Relaxed point defects in In2SnO5 (Cmcm)

Each is one defect in a periodic cell, named by the atoms that it adds and removes. Nearby atoms may have rearranged, and its site needn't be the most stable one. Unless it was free, the lattice is the bulk crystal's, which may come from another functional.

In in place of one O atom (In21O49Sn10, charge +3), loosely relaxed in r2SCAN:
80
Lattice="0 0 -10.5006 0 10.7266 0 10.0453 5.3633 0" pbc="T T T"
In 6.003 6.824 -9.812
In 10.031 6.868 -9.82
In 3.98 12.226 -9.822
In 8.007 12.192 -9.796
In 1.984 6.798 -9.688
O 1.987 2.161 -9.635
O 8.019 7.515 -9.639
O 0.01 7.553 -9.597
O 3.957 7.559 -9.634
O 6 12.869 -9.614
O 2.065 4.805 -9.294
O 6.06 4.822 -9.284
O 4.063 10.221 -9.336
O 8.065 10.19 -9.304
O 10.002 15.591 -9.257
O 3.997 2.71 -7.891
Sn 2.011 3.39 -7.906
Sn 6.002 3.397 -7.892
O 5.987 8.085 -7.912
O 10.033 8.105 -7.924
O 1.987 8.155 -7.872
Sn 4.018 8.822 -7.903
Sn 7.998 8.778 -7.919
O 8.036 13.455 -7.868
Sn 10.009 14.195 -7.838
O 1.928 4.804 -6.503
O 5.913 4.813 -6.496
O 4.074 10.214 -6.469
O 8.038 10.176 -6.502
O 9.996 15.617 -6.35
O 1.995 2.144 -6.178
O 3.975 7.547 -6.162
O 8.005 7.505 -6.212
O 6.01 12.864 -6.158
In 1.998 6.801 -6.053
In 10.021 6.922 -6.094
O 0.016 7.575 -6.124
In 6.007 6.816 -5.998
In 3.996 12.219 -5.981
In 8.017 12.178 -5.979
In 1.999 3.901 -4.59
In 6.029 3.888 -4.593
In 4.078 9.193 -4.623
In 8.006 9.238 -4.602
In 9.969 14.539 -4.551
O 10.024 8.443 -4.452
O 4.018 3.203 -4.393
O 6.03 8.556 -4.365
O 8.007 13.911 -4.344
O 6.135 5.892 -4.071
O 2.014 5.958 -4.102
O 2.006 8.836 -4.132
O 8.051 11.237 -4.062
O 3.672 11.242 -3.964
O 2.007 2.738 -2.656
Sn 9.986 7.38 -2.653
O 4.024 7.954 -2.653
O 8.022 7.995 -2.654
In 1.944 10.613 -2.656
Sn 2.007 7.296 -2.638
Sn 6.016 7.278 -2.648
Sn 8.028 12.628 -2.637
Sn 4.061 12.8 -2.648
O 6.026 13.328 -2.648
O 10.021 13.296 -2.627
O 3.642 11.246 -1.351
O 0.201 0.479 -1.294
O 5.976 5.887 -1.229
O 1.967 5.994 -1.154
O 1.992 8.899 -1.208
O 7.957 11.253 -1.215
O 4.022 3.2 -0.901
O 6.029 8.56 -0.938
O 10.033 8.556 -0.939
O 8.011 13.915 -0.923
In 2 3.924 -0.718
In 6.037 3.888 -0.686
In 4.069 9.198 -0.682
In 8.017 9.251 -0.709
In 9.968 14.531 -0.614

In in place of one O atom (In21O49Sn10, charge +5), loosely relaxed in r2SCAN:
80
Lattice="0 0 -10.5006 0 10.7266 0 10.0453 5.3633 0" pbc="T T T"
In 5.977 6.808 -9.782
In 4.003 12.222 -9.777
In 8.011 12.212 -9.784
In 1.964 6.801 -9.688
O 1.988 2.144 -9.598
In 10.001 6.947 -9.625
O 7.989 7.535 -9.59
O 0.006 7.597 -9.615
O 3.939 7.552 -9.614
O 6.011 12.889 -9.598
O 10.027 15.636 -9.423
O 2.123 4.812 -9.266
O 6.146 4.824 -9.269
O 4.112 10.225 -9.306
O 8.159 10.212 -9.28
O 4.009 2.717 -7.875
Sn 2.046 3.407 -7.874
Sn 6.015 3.423 -7.868
O 5.958 8.084 -7.89
O 1.97 8.193 -7.884
O 10.028 8.184 -7.881
Sn 4 8.83 -7.883
Sn 7.934 8.824 -7.889
O 8.056 13.507 -7.861
Sn 10.017 14.24 -7.88
O 1.833 4.797 -6.477
O 5.824 4.827 -6.474
O 4.034 10.225 -6.457
O 7.868 10.206 -6.48
O 10 15.631 -6.331
O 1.999 2.139 -6.154
O 3.95 7.547 -6.151
O 8.001 7.527 -6.203
In 1.983 6.789 -6.082
In 10.011 6.941 -6.136
O 0.024 7.591 -6.148
O 6.02 12.892 -6.133
In 6.001 6.814 -5.981
In 4.015 12.224 -5.972
In 8.031 12.2 -5.975
In 2.003 3.897 -4.584
In 6.029 3.906 -4.575
In 4.075 9.177 -4.649
In 7.97 9.248 -4.603
In 9.965 14.473 -4.542
O 10.021 8.373 -4.445
O 4 3.217 -4.346
O 6.015 8.543 -4.333
O 8.007 13.905 -4.334
O 6.205 5.902 -4.053
O 2.042 5.967 -4.11
O 1.979 8.936 -4.083
O 8.183 11.226 -4.063
O 3.72 11.246 -3.941
O 0.125 0.162 -2.582
O 1.964 2.594 -2.626
Sn 2.008 7.275 -2.626
Sn 5.993 7.27 -2.628
Sn 9.963 7.516 -2.618
O 3.993 7.982 -2.636
O 8.019 8.047 -2.614
In 2.178 10.541 -2.624
Sn 8.022 12.599 -2.639
Sn 4.101 12.812 -2.627
O 10.035 13.246 -2.63
O 6.043 13.331 -2.643
O 3.706 11.245 -1.31
O 5.909 5.886 -1.21
O 1.99 8.918 -1.163
O 7.928 11.246 -1.197
O 1.908 5.959 -1.15
O 8.017 13.922 -0.953
O 4.019 3.197 -0.895
O 6.028 8.533 -0.916
O 10.039 8.403 -0.806
In 2.03 3.902 -0.66
In 6.048 3.895 -0.67
In 7.983 9.26 -0.657
In 9.97 14.494 -0.723
In 4.092 9.178 -0.617

In in place of one O atom (In21O49Sn10, charge +4, atomic moments summing to 0.7 μB), loosely relaxed in r2SCAN:
80
Lattice="0 0 -10.5006 0 10.7266 0 10.0453 5.3633 0" pbc="T T T"
In 5.98 6.81 -9.783
In 4.003 12.223 -9.779
In 8.018 12.215 -9.787
In 1.96 6.805 -9.693
O 1.992 2.149 -9.6
In 10.003 6.948 -9.642
O 3.941 7.548 -9.614
O 7.987 7.538 -9.59
O 0.005 7.605 -9.621
O 6.012 12.884 -9.598
O 10.025 15.639 -9.413
O 2.119 4.814 -9.269
O 6.14 4.823 -9.268
O 4.108 10.224 -9.306
O 8.169 10.215 -9.281
O 4.01 2.719 -7.875
Sn 2.042 3.409 -7.874
Sn 6.015 3.416 -7.868
O 5.96 8.088 -7.891
O 1.972 8.186 -7.882
O 10.028 8.177 -7.881
Sn 3.999 8.825 -7.884
Sn 7.941 8.824 -7.89
O 8.052 13.501 -7.86
Sn 10.017 14.243 -7.877
O 1.838 4.802 -6.476
O 5.838 4.826 -6.476
O 4.03 10.222 -6.458
O 7.872 10.21 -6.482
O 9.995 15.635 -6.335
O 2.002 2.144 -6.153
O 3.954 7.543 -6.152
O 7.998 7.531 -6.202
In 1.977 6.797 -6.07
In 10.013 6.943 -6.121
O 0.022 7.601 -6.138
O 6.02 12.888 -6.133
In 6.003 6.816 -5.981
In 4.014 12.224 -5.971
In 8.038 12.206 -5.97
In 1.998 3.899 -4.576
In 6.028 3.902 -4.576
In 4.075 9.172 -4.647
In 7.974 9.249 -4.601
In 9.96 14.511 -4.525
O 4.002 3.218 -4.35
O 10.018 8.389 -4.438
O 6.017 8.543 -4.341
O 8.004 13.903 -4.334
O 6.203 5.899 -4.053
O 2.05 5.965 -4.106
O 1.987 8.919 -4.088
O 8.173 11.227 -4.061
O 3.73 11.244 -3.943
O 0.105 0.111 -2.595
O 1.969 2.593 -2.627
Sn 2.007 7.276 -2.625
Sn 5.996 7.271 -2.629
Sn 9.953 7.486 -2.619
O 4.003 7.973 -2.635
O 8.007 8.048 -2.614
In 2.176 10.54 -2.627
Sn 8.025 12.601 -2.636
Sn 4.099 12.813 -2.628
O 10.033 13.237 -2.627
O 6.043 13.333 -2.643
O 3.715 11.243 -1.31
O 5.918 5.883 -1.211
O 1.912 5.959 -1.15
O 1.996 8.907 -1.162
O 7.905 11.247 -1.198
O 4.021 3.198 -0.891
O 6.029 8.532 -0.907
O 8.014 13.918 -0.945
O 10.036 8.418 -0.816
In 2.025 3.903 -0.67
In 6.047 3.892 -0.67
In 7.988 9.261 -0.662
In 9.965 14.53 -0.733
In 4.09 9.175 -0.62

In in place of one Sn atom (In21O50Sn9, charge -1), loosely relaxed in r2SCAN:
80
Lattice="0 0 -10.5006 0 10.7266 0 10.0453 5.3633 0" pbc="T T T"
In 0 1.475 -9.804
In 6.038 6.83 -9.803
In 2.001 6.854 -9.799
In 4.005 12.194 -9.803
In 8.043 12.216 -9.798
O 0 7.497 -9.701
O 2.01 2.163 -9.599
O 4.038 7.509 -9.631
O 8.035 7.524 -9.597
O 6.006 12.871 -9.63
O 2.026 4.829 -9.284
O 6.021 4.813 -9.279
O 0.017 10.224 -9.324
O 4.031 10.177 -9.279
O 8.019 10.191 -9.285
O 4.019 2.718 -7.877
O -0.001 2.761 -7.877
Sn 2.01 3.416 -7.878
Sn 6.032 3.382 -7.877
O 2.069 8.007 -7.877
O 6.026 8.08 -7.877
Sn 4.014 8.746 -7.878
In 0 8.78 -7.877
Sn 8.033 8.78 -7.876
O 7.977 13.37 -7.877
O 2.02 4.828 -6.47
O 6.013 4.812 -6.475
O 4.024 10.177 -6.475
O 8.019 10.192 -6.47
O 10.028 15.588 -6.431
O 2.01 2.162 -6.157
O 8.035 7.525 -6.156
O 0.001 7.498 -6.053
O 4.039 7.509 -6.125
O 6.007 12.871 -6.124
In 0 1.476 -5.951
In 6.039 6.83 -5.953
In 2.002 6.854 -5.956
In 4.006 12.193 -5.952
In 8.044 12.217 -5.957
In 2.01 3.897 -4.552
In 6.018 3.875 -4.552
In 4.026 9.24 -4.551
In 8.035 9.26 -4.553
In 10.044 14.616 -4.569
O 0 3.234 -4.346
O 4.008 3.215 -4.338
O 2.023 8.593 -4.326
O 6.036 8.579 -4.339
O 8.021 13.956 -4.322
O 0.01 0.553 -4.017
O 2.045 5.909 -4.031
O 6.046 5.896 -4.033
O 4.002 11.261 -4.032
O 8.007 11.271 -4.032
Sn 0.001 1.965 -2.627
O 2.006 2.645 -2.626
Sn 2.01 7.329 -2.628
Sn 6.035 7.315 -2.628
O 0 7.993 -2.627
O 4.035 7.986 -2.628
O 8.039 8.007 -2.628
Sn 4.01 12.679 -2.626
Sn 8.036 12.69 -2.627
O 6.01 13.348 -2.626
O 2.042 5.909 -1.224
O 6.045 5.896 -1.222
O 10.035 5.916 -1.237
O 3.998 11.26 -1.222
O 8.006 11.271 -1.223
O 0 3.234 -0.907
O 4.009 3.215 -0.914
O 2.024 8.592 -0.93
O 6.037 8.578 -0.916
O 8.022 13.954 -0.928
In 2.011 3.898 -0.701
In 6.018 3.876 -0.702
In 4.027 9.24 -0.702
In 0.001 9.254 -0.685
In 8.035 9.259 -0.702
